Relaxed surfaces of NiIrO4 (Cmmm)

Miller indices refer to the conventional cell with roughly a = 6.4 Å, b = 6.5 Å, c = 3.1 Å. A slab's termination, or an adsorbate's site, needn't be the most stable one. Unless it was free, the lattice is the bulk crystal's, which may come from another functional.

A (010) slab with H added as an adsorbate (1 H, 8 Ir, 8 Ni and 32 O atoms, net moment 1 μB), relaxed in RPBE with the first 24 atoms held:
49
Lattice="6.1987 0 0 0 6.2906 0 0 0 26.7275" pbc="T T F"
O 0 0 5.893
O 3.099 0 5.893
Ir 1.55 0 7.11
Ir 4.649 0 7.11
O 1.55 1.93 7.073
O 4.649 1.93 7.073
O 1.55 4.36 7.073
O 4.649 4.36 7.073
Ni 0 3.145 7.28
Ni 3.099 3.145 7.28
O 0 0 8.361
O 3.099 0 8.361
O 0 3.145 9.249
O 3.099 3.145 9.249
Ni 0 0 10.42
Ni 3.099 0 10.42
O 1.55 1.249 10.447
O 4.649 1.249 10.447
O 1.55 5.041 10.447
O 4.649 5.041 10.447
Ir 1.55 3.145 10.499
Ir 4.649 3.145 10.499
O 0 3.145 11.747
O 3.099 3.145 11.747
O 0 0 12.489
O 3.1 0 12.489
Ir 1.55 0 13.74
Ir 4.65 0 13.74
O 1.549 1.896 13.786
O 4.651 1.896 13.787
Ni 0 3.145 13.82
Ni 3.1 3.145 13.776
O 1.549 4.395 13.786
O 4.651 4.395 13.787
O 0.001 0 14.995
O 3.1 0 14.996
O 0 3.145 15.888
O 3.099 3.145 15.854
Ni 3.098 0 16.972
Ni 6.198 0 16.952
Ir 1.593 3.145 17.105
Ir 4.606 3.145 17.104
O 1.56 1.214 17.21
O 4.638 1.214 17.209
O 1.56 5.076 17.21
O 4.638 5.076 17.209
O 0 3.145 18.394
O 3.099 3.145 18.352
H 6.196 3.145 19.362

A (010) slab with O2H added as an adsorbate (1 H, 8 Ir, 8 Ni and 34 O atoms, net moment 0.9 μB), relaxed in RPBE with the first 24 atoms held:
51
Lattice="6.1987 0 0 0 6.2906 0 0 0 26.7275" pbc="T T F"
O 0 0 5.893
O 3.099 0 5.893
Ir 1.55 0 7.11
Ir 4.649 0 7.11
O 1.55 1.93 7.073
O 4.649 1.93 7.073
O 1.55 4.36 7.073
O 4.649 4.36 7.073
Ni 0 3.145 7.28
Ni 3.099 3.145 7.28
O 0 0 8.361
O 3.099 0 8.361
O 0 3.145 9.249
O 3.099 3.145 9.249
Ni 0 0 10.42
Ni 3.099 0 10.42
O 1.55 1.249 10.447
O 4.649 1.249 10.447
O 1.55 5.041 10.447
O 4.649 5.041 10.447
Ir 1.55 3.145 10.499
Ir 4.649 3.145 10.499
O 0 3.145 11.747
O 3.099 3.145 11.747
O 6.198 0 12.485
O 3.1 6.289 12.485
Ir 1.549 -0.001 13.736
Ir 4.65 0 13.736
O 1.548 1.894 13.775
O 4.65 1.895 13.784
Ni 0.001 3.144 13.812
Ni 3.097 3.145 13.779
O 1.547 4.395 13.778
O 4.65 4.395 13.786
O 0.002 0 14.992
O 3.098 0.006 14.992
O 3.089 3.144 15.832
O 0.008 3.132 15.873
Ni 0.004 6.278 16.953
Ni 3.101 6.28 16.962
Ir 1.586 3.129 17.105
Ir 4.62 3.138 17.087
O 1.55 1.204 17.21
O 4.653 1.211 17.192
O 1.565 5.065 17.199
O 4.639 5.069 17.181
O 3.113 3.129 18.339
O 6.188 3.279 18.42
O 6.135 2.272 19.619
H 4.447 2.709 20.321
O 5.375 2.892 20.606

A (010) slab with O2H added as an adsorbate (1 H, 8 Ir, 8 Ni and 34 O atoms, net moment 1 μB), relaxed in RPBE with the first 24 atoms held:
51
Lattice="6.1987 0 0 0 6.2906 0 0 0 26.7275" pbc="T T F"
O 0 0 5.893
O 3.099 0 5.893
Ir 1.55 0 7.11
Ir 4.649 0 7.11
O 1.55 1.93 7.073
O 4.649 1.93 7.073
O 1.55 4.36 7.073
O 4.649 4.36 7.073
Ni 0 3.145 7.28
Ni 3.099 3.145 7.28
O 0 0 8.361
O 3.099 0 8.361
O 0 3.145 9.249
O 3.099 3.145 9.249
Ni 0 0 10.42
Ni 3.099 0 10.42
O 1.55 1.249 10.447
O 4.649 1.249 10.447
O 1.55 5.041 10.447
O 4.649 5.041 10.447
Ir 1.55 3.145 10.499
Ir 4.649 3.145 10.499
O 0 3.145 11.747
O 3.099 3.145 11.747
O 3.099 0 12.485
O 6.198 6.289 12.486
Ir 1.548 6.288 13.736
Ir 4.649 6.288 13.736
O 1.547 1.893 13.784
O 4.65 1.893 13.785
Ni 0 3.144 13.818
Ni 3.099 3.142 13.777
O 1.547 4.393 13.781
O 4.65 4.393 13.782
O 3.098 6.281 14.99
O 6.198 6.288 14.992
O 3.099 3.143 15.837
O 0.001 3.156 15.885
Ni 3.093 0.005 16.955
Ni 6.197 0.009 16.956
Ir 4.609 3.147 17.105
Ir 1.591 3.157 17.11
O 1.565 1.223 17.189
O 4.627 1.214 17.191
O 1.552 5.081 17.2
O 4.64 5.078 17.201
O 3.102 3.158 18.346
O 6.193 2.996 18.403
O 6.176 3.455 19.848
O 5.935 4.845 19.956
H 4.952 4.88 19.978

A (010) slab with CH3 added as an adsorbate (1 C, 3 H, 8 Ir, 8 Ni and 32 O atoms, net moment 1 μB), relaxed in RPBE with the first 24 atoms held:
52
Lattice="6.1987 0 0 0 6.2906 0 0 0 26.7275" pbc="T T F"
O 0 0 5.893
O 3.099 0 5.893
Ir 1.55 0 7.11
Ir 4.649 0 7.11
O 1.55 1.93 7.073
O 4.649 1.93 7.073
O 1.55 4.36 7.073
O 4.649 4.36 7.073
Ni 0 3.145 7.28
Ni 3.099 3.145 7.28
O 0 0 8.361
O 3.099 0 8.361
O 0 3.145 9.249
O 3.099 3.145 9.249
Ni 0 0 10.42
Ni 3.099 0 10.42
O 1.55 1.249 10.447
O 4.649 1.249 10.447
O 1.55 5.041 10.447
O 4.649 5.041 10.447
Ir 1.55 3.145 10.499
Ir 4.649 3.145 10.499
O 0 3.145 11.747
O 3.099 3.145 11.747
O 0 0.004 12.486
O 3.099 0.004 12.486
Ir 1.55 0.003 13.736
Ir 4.649 0.003 13.736
O 1.549 1.899 13.788
O 4.65 1.899 13.788
Ni 0 3.149 13.816
Ni 3.099 3.149 13.778
O 1.548 4.397 13.78
O 4.65 4.397 13.78
O 0 6.289 14.99
O 3.099 6.287 14.994
O 3.099 3.165 15.845
O 0 3.162 15.883
Ni 0 0.022 16.942
Ni 3.099 0.015 16.967
Ir 1.585 3.161 17.099
Ir 4.613 3.16 17.099
O 1.559 1.229 17.193
O 4.639 1.228 17.193
O 1.548 5.089 17.224
O 4.651 5.089 17.224
O 3.099 3.148 18.341
O 0 3.073 18.439
H 6.191 4.816 19.622
C 0 3.72 19.72
H 0.906 3.407 20.258
H 5.303 3.394 20.265

A (010) slab with CH3 added as an adsorbate (1 C, 3 H, 8 Ir, 8 Ni and 32 O atoms, net moment 1 μB), relaxed in RPBE with the first 24 atoms held:
52
Lattice="6.1987 0 0 0 6.2906 0 0 0 26.7275" pbc="T T F"
O 0 0 5.893
O 3.099 0 5.893
Ir 1.55 0 7.11
Ir 4.649 0 7.11
O 1.55 1.93 7.073
O 4.649 1.93 7.073
O 1.55 4.36 7.073
O 4.649 4.36 7.073
Ni 0 3.145 7.28
Ni 3.099 3.145 7.28
O 0 0 8.361
O 3.099 0 8.361
O 0 3.145 9.249
O 3.099 3.145 9.249
Ni 0 0 10.42
Ni 3.099 0 10.42
O 1.55 1.249 10.447
O 4.649 1.249 10.447
O 1.55 5.041 10.447
O 4.649 5.041 10.447
Ir 1.55 3.145 10.499
Ir 4.649 3.145 10.499
O 0 3.145 11.747
O 3.099 3.145 11.747
O 0 6.287 12.486
O 3.099 6.288 12.486
Ir 1.55 6.288 13.736
Ir 4.649 6.288 13.736
O 1.549 1.894 13.781
O 4.65 1.894 13.781
Ni 0 3.144 13.815
Ni 3.099 3.143 13.777
O 1.549 4.392 13.787
O 4.65 4.392 13.787
O 0 6.288 14.991
O 3.099 6.287 14.994
O 3.099 3.139 15.848
O 0 3.141 15.884
Ni 0 0.003 16.944
Ni 3.099 6.288 16.966
Ir 1.586 3.141 17.1
Ir 4.613 3.141 17.1
O 1.559 1.209 17.209
O 4.64 1.209 17.209
O 1.551 5.071 17.215
O 4.648 5.071 17.215
O 3.099 3.139 18.343
O 0 3.089 18.429
C 0 3.645 19.756
H 0.899 4.258 19.9
H 5.3 4.258 19.9
H 0 2.819 20.483

A (010) slab with O added as an adsorbate (8 Ir, 8 Ni and 33 O atoms, net moment 0.5 μB), relaxed in RPBE with the first 24 atoms held:
49
Lattice="6.1987 0 0 0 6.2906 0 0 0 26.7275" pbc="T T F"
O 0 0 5.893
O 3.099 0 5.893
Ir 1.55 0 7.11
Ir 4.649 0 7.11
O 1.55 1.93 7.073
O 4.649 1.93 7.073
O 1.55 4.36 7.073
O 4.649 4.36 7.073
Ni 0 3.145 7.28
Ni 3.099 3.145 7.28
O 0 0 8.361
O 3.099 0 8.361
O 0 3.145 9.249
O 3.099 3.145 9.249
Ni 0 0 10.42
Ni 3.099 0 10.42
O 1.55 1.249 10.447
O 4.649 1.249 10.447
O 1.55 5.041 10.447
O 4.649 5.041 10.447
Ir 1.55 3.145 10.499
Ir 4.649 3.145 10.499
O 0 3.145 11.747
O 3.099 3.145 11.747
O 0 0.042 12.49
O 3.099 0.036 12.488
Ir 1.543 0.017 13.741
Ir 4.656 0.017 13.741
O 1.542 4.413 13.735
O 4.657 4.413 13.735
O 1.549 1.915 13.815
O 4.65 1.915 13.815
Ni 0 3.174 13.813
Ni 3.099 3.17 13.772
O 0 6.269 15.002
O 3.099 6.255 14.976
O 3.099 3.382 15.804
O 0 3.294 15.871
Ni 3.099 0.052 16.943
O 1.611 1.316 16.951
O 4.587 1.316 16.951
Ni 0 0.158 17.09
Ir 1.589 3.22 17.087
Ir 4.609 3.22 17.087
O 1.535 5.144 17.297
O 4.663 5.144 17.297
O 3.099 3.159 18.319
O 0 2.76 18.405
O 0 1.503 18.907

A (010) slab with O added as an adsorbate (8 Ir, 8 Ni and 33 O atoms, net moment 0.3 μB), relaxed in RPBE with the first 24 atoms held:
49
Lattice="6.1987 0 0 0 6.2906 0 0 0 26.7275" pbc="T T F"
O 0 0 5.893
O 3.099 0 5.893
Ir 1.55 0 7.11
Ir 4.649 0 7.11
O 1.55 1.93 7.073
O 4.649 1.93 7.073
O 1.55 4.36 7.073
O 4.649 4.36 7.073
Ni 0 3.145 7.28
Ni 3.099 3.145 7.28
O 0 0 8.361
O 3.099 0 8.361
O 0 3.145 9.249
O 3.099 3.145 9.249
Ni 0 0 10.42
Ni 3.099 0 10.42
O 1.55 1.249 10.447
O 4.649 1.249 10.447
O 1.55 5.041 10.447
O 4.649 5.041 10.447
Ir 1.55 3.145 10.499
Ir 4.649 3.145 10.499
O 0 3.145 11.747
O 3.099 3.145 11.747
O 0.002 0 12.466
O 3.1 0 12.467
Ir 1.551 0 13.714
Ir 4.65 0 13.713
O 1.545 1.897 13.776
O 4.656 1.897 13.775
Ni 0.001 3.145 13.84
Ni 3.101 3.145 13.794
O 1.545 4.393 13.776
O 4.656 4.393 13.775
O 0.001 0 14.958
O 3.102 0 14.959
O 3.102 3.145 15.783
O 0.002 3.145 15.964
Ni 0.002 0 16.894
Ni 3.102 0 16.924
O 1.573 1.209 17.128
O 4.631 1.209 17.13
O 1.573 5.082 17.128
O 4.631 5.082 17.13
Ir 1.612 3.145 17.163
Ir 4.593 3.145 17.163
O 3.102 3.145 18.358
O 0.681 3.145 18.857
O 5.525 3.145 18.857

A (010) slab with CO added as an adsorbate (1 C, 8 Ir, 8 Ni and 33 O atoms, net moment 2.5 μB), relaxed in RPBE with the first 24 atoms held:
50
Lattice="6.1987 0 0 0 6.2906 0 0 0 26.7275" pbc="T T F"
O 0 0 5.893
O 3.099 0 5.893
Ir 1.55 0 7.11
Ir 4.649 0 7.11
O 1.55 1.93 7.073
O 4.649 1.93 7.073
O 1.55 4.36 7.073
O 4.649 4.36 7.073
Ni 0 3.145 7.28
Ni 3.099 3.145 7.28
O 0 0 8.361
O 3.099 0 8.361
O 0 3.145 9.249
O 3.099 3.145 9.249
Ni 0 0 10.42
Ni 3.099 0 10.42
O 1.55 1.249 10.447
O 4.649 1.249 10.447
O 1.55 5.041 10.447
O 4.649 5.041 10.447
Ir 1.55 3.145 10.499
Ir 4.649 3.145 10.499
O 0 3.145 11.747
O 3.099 3.145 11.747
O 0 6.29 12.486
O 3.1 6.29 12.48
Ir 1.543 0 13.733
Ir 4.656 0 13.733
O 1.545 1.895 13.769
O 4.654 1.895 13.769
Ni 0 3.145 13.795
Ni 3.1 3.145 13.783
O 1.545 4.395 13.77
O 4.654 4.395 13.77
O 0 0 15.015
O 3.1 0.001 14.957
O 0 3.143 15.839
O 3.1 3.142 15.808
Ni 3.1 6.289 16.886
O 1.603 1.234 17.114
O 4.597 1.234 17.114
Ir 1.56 3.143 17.074
Ir 4.64 3.143 17.074
O 1.602 5.053 17.107
O 4.598 5.053 17.108
Ni 0.001 6.288 17.076
O 0 3.145 18.298
O 3.1 3.146 18.313
C 0.005 6.28 19.02
O 0.012 6.277 20.157

A (010) slab with CO added as an adsorbate (1 C, 8 Ir, 8 Ni and 33 O atoms, net moment 0.6 μB), relaxed in RPBE with the first 24 atoms held:
50
Lattice="6.1987 0 0 0 6.2906 0 0 0 26.7275" pbc="T T F"
O 0 0 5.893
O 3.099 0 5.893
Ir 1.55 0 7.11
Ir 4.649 0 7.11
O 1.55 1.93 7.073
O 4.649 1.93 7.073
O 1.55 4.36 7.073
O 4.649 4.36 7.073
Ni 0 3.145 7.28
Ni 3.099 3.145 7.28
O 0 0 8.361
O 3.099 0 8.361
O 0 3.145 9.249
O 3.099 3.145 9.249
Ni 0 0 10.42
Ni 3.099 0 10.42
O 1.55 1.249 10.447
O 4.649 1.249 10.447
O 1.55 5.041 10.447
O 4.649 5.041 10.447
Ir 1.55 3.145 10.499
Ir 4.649 3.145 10.499
O 0 3.145 11.747
O 3.099 3.145 11.747
O 0.001 6.272 12.485
O 3.098 6.268 12.486
Ir 1.545 6.28 13.733
Ir 4.653 6.285 13.731
O 1.548 1.888 13.775
O 4.652 1.892 13.77
Ni 0.001 3.128 13.812
Ni 3.1 3.134 13.78
O 1.547 4.381 13.82
O 4.652 4.386 13.819
O 3.101 0.03 14.994
O 6.198 0.014 14.999
O 6.191 3.037 15.923
O 3.077 3.075 15.859
Ni 3.196 6.135 16.883
Ni 6.128 6.165 16.949
O 1.598 5.129 17.042
Ir 4.569 3.011 17.116
Ir 1.531 3.249 17.126
O 4.596 1.084 17.242
O 4.673 4.921 17.256
O 1.185 1.286 17.807
O 3.027 3.085 18.326
O 0.025 3.019 18.593
C 0.418 1.719 18.887
O 0.147 1.09 19.866

A (010) slab (8 Ir, 8 Ni and 32 O atoms), relaxed in RPBE with the first 24 atoms held:
48
Lattice="6.1987 0 0 0 6.2906 0 0 0 26.7275" pbc="T T F"
O 0 0 5.893
O 3.099 0 5.893
Ir 1.55 0 7.11
Ir 4.649 0 7.11
O 1.55 1.93 7.073
O 4.649 1.93 7.073
O 1.55 4.36 7.073
O 4.649 4.36 7.073
Ni 0 3.145 7.28
Ni 3.099 3.145 7.28
O 0 0 8.361
O 3.099 0 8.361
O 0 3.145 9.249
O 3.099 3.145 9.249
Ni 0 0 10.42
Ni 3.099 0 10.42
O 1.55 1.249 10.447
O 4.649 1.249 10.447
O 1.55 5.041 10.447
O 4.649 5.041 10.447
Ir 1.55 3.145 10.499
Ir 4.649 3.145 10.499
O 0 3.145 11.747
O 3.099 3.145 11.747
O 0 -0.001 12.477
O 3.1 0 12.476
Ir 1.55 0.001 13.724
Ir 4.649 0 13.724
O 1.55 1.896 13.775
O 4.649 1.896 13.775
Ni 0 3.145 13.805
Ni 3.1 3.145 13.803
O 1.55 4.395 13.777
O 4.649 4.395 13.777
O 0 0.002 14.974
O 3.1 0.002 14.973
O 0 3.144 15.862
O 3.1 3.144 15.861
Ni 3.1 0 16.942
Ni 0.001 6.29 16.941
O 1.55 1.214 17.146
O 4.649 1.214 17.146
Ir 1.55 3.145 17.113
Ir 4.649 3.145 17.113
O 1.55 5.076 17.141
O 4.649 5.076 17.142
O 0 3.147 18.329
O 3.1 3.147 18.33

A (010) slab with S added as an adsorbate (8 Ir, 8 Ni, 32 O and 1 S atoms, net moment 1 μB), relaxed in RPBE with the first 24 atoms held:
49
Lattice="6.1987 0 0 0 6.2906 0 0 0 26.7275" pbc="T T F"
O 0 0 5.893
O 3.099 0 5.893
Ir 1.55 0 7.11
Ir 4.649 0 7.11
O 1.55 1.93 7.073
O 4.649 1.93 7.073
O 1.55 4.36 7.073
O 4.649 4.36 7.073
Ni 0 3.145 7.28
Ni 3.099 3.145 7.28
O 0 0 8.361
O 3.099 0 8.361
O 0 3.145 9.249
O 3.099 3.145 9.249
Ni 0 0 10.42
Ni 3.099 0 10.42
O 1.55 1.249 10.447
O 4.649 1.249 10.447
O 1.55 5.041 10.447
O 4.649 5.041 10.447
Ir 1.55 3.145 10.499
Ir 4.649 3.145 10.499
O 0 3.145 11.747
O 3.099 3.145 11.747
O 0 6.249 12.491
O 3.099 6.253 12.488
O 1.544 1.877 13.739
O 4.655 1.877 13.739
Ir 1.544 6.274 13.741
Ir 4.654 6.274 13.741
Ni 0 3.117 13.806
Ni 3.099 3.121 13.767
O 1.549 4.375 13.818
O 4.65 4.375 13.818
O 0 0.02 15.009
O 3.099 0.028 14.977
O 3.099 2.9 15.81
O 0 2.987 15.868
Ni 3.099 6.235 16.938
O 1.612 4.972 16.974
O 4.587 4.972 16.974
Ir 1.585 3.058 17.077
Ir 4.613 3.058 17.077
Ni 0 6.159 17.062
O 1.543 1.135 17.292
O 4.656 1.135 17.292
O 3.099 3.121 18.313
O 0 3.532 18.469
S 0 5.059 19.083

A (010) slab with S added as an adsorbate (8 Ir, 8 Ni, 32 O and 1 S atoms, net moment 0.7 μB), relaxed in RPBE with the first 24 atoms held:
49
Lattice="6.1987 0 0 0 6.2906 0 0 0 26.7275" pbc="T T F"
O 0 0 5.893
O 3.099 0 5.893
Ir 1.55 0 7.11
Ir 4.649 0 7.11
O 1.55 1.93 7.073
O 4.649 1.93 7.073
O 1.55 4.36 7.073
O 4.649 4.36 7.073
Ni 0 3.145 7.28
Ni 3.099 3.145 7.28
O 0 0 8.361
O 3.099 0 8.361
O 0 3.145 9.249
O 3.099 3.145 9.249
Ni 0 0 10.42
Ni 3.099 0 10.42
O 1.55 1.249 10.447
O 4.649 1.249 10.447
O 1.55 5.041 10.447
O 4.649 5.041 10.447
Ir 1.55 3.145 10.499
Ir 4.649 3.145 10.499
O 0 3.145 11.747
O 3.099 3.145 11.747
O 0 0.013 12.489
O 3.096 0.008 12.49
Ir 1.543 0.001 13.738
Ir 4.651 0.005 13.737
O 1.55 1.901 13.813
O 4.653 1.905 13.802
Ni 0.004 3.15 13.813
Ni 3.102 3.151 13.766
O 1.549 4.394 13.788
O 4.654 4.398 13.78
O 3.1 0.007 14.997
O 6.193 6.275 15.003
O 0.028 3.163 15.909
O 3.127 3.255 15.852
Ni 3.19 6.208 16.917
Ni 6.15 6.255 16.979
O 4.596 1.18 17.144
Ir 4.625 3.093 17.114
Ir 1.604 3.299 17.107
O 1.6 5.168 17.181
O 4.696 5.014 17.339
O 1.502 1.258 17.414
O 3.088 3.153 18.351
O 0.031 2.79 18.636
S 0.653 1.311 18.879

A (010) slab with S added as an adsorbate (8 Ir, 8 Ni, 32 O and 1 S atoms, net moment 1.5 μB), relaxed in RPBE with the first 24 atoms held:
49
Lattice="6.1987 0 0 0 6.2906 0 0 0 26.7275" pbc="T T F"
O 0 0 5.893
O 3.099 0 5.893
Ir 1.55 0 7.11
Ir 4.649 0 7.11
O 1.55 1.93 7.073
O 4.649 1.93 7.073
O 1.55 4.36 7.073
O 4.649 4.36 7.073
Ni 0 3.145 7.28
Ni 3.099 3.145 7.28
O 0 0 8.361
O 3.099 0 8.361
O 0 3.145 9.249
O 3.099 3.145 9.249
Ni 0 0 10.42
Ni 3.099 0 10.42
O 1.55 1.249 10.447
O 4.649 1.249 10.447
O 1.55 5.041 10.447
O 4.649 5.041 10.447
Ir 1.55 3.145 10.499
Ir 4.649 3.145 10.499
O 0 3.145 11.747
O 3.099 3.145 11.747
O 3.103 0.001 12.513
O 6.195 0 12.513
Ni 3.089 3.146 13.721
Ir 1.548 0 13.768
Ir 4.652 0.001 13.768
O 1.54 1.897 13.79
O 4.651 1.9 13.817
Ni 0.001 3.146 13.823
O 1.54 4.394 13.79
O 4.651 4.392 13.817
O 0.007 0.001 15.041
O 3.098 0.001 15.033
O 3.005 3.141 15.791
O 0.034 3.14 15.974
Ir 4.515 3.143 16.924
Ni 0.049 6.287 16.993
Ni 3.119 6.286 17.033
O 4.61 1.259 17.235
Ir 1.714 3.141 17.233
O 4.604 5.026 17.227
O 1.639 5.079 17.335
O 1.647 1.205 17.354
O 0.465 3.123 18.967
S 1.864 3.202 19.7
O 2.146 4.492 20.337
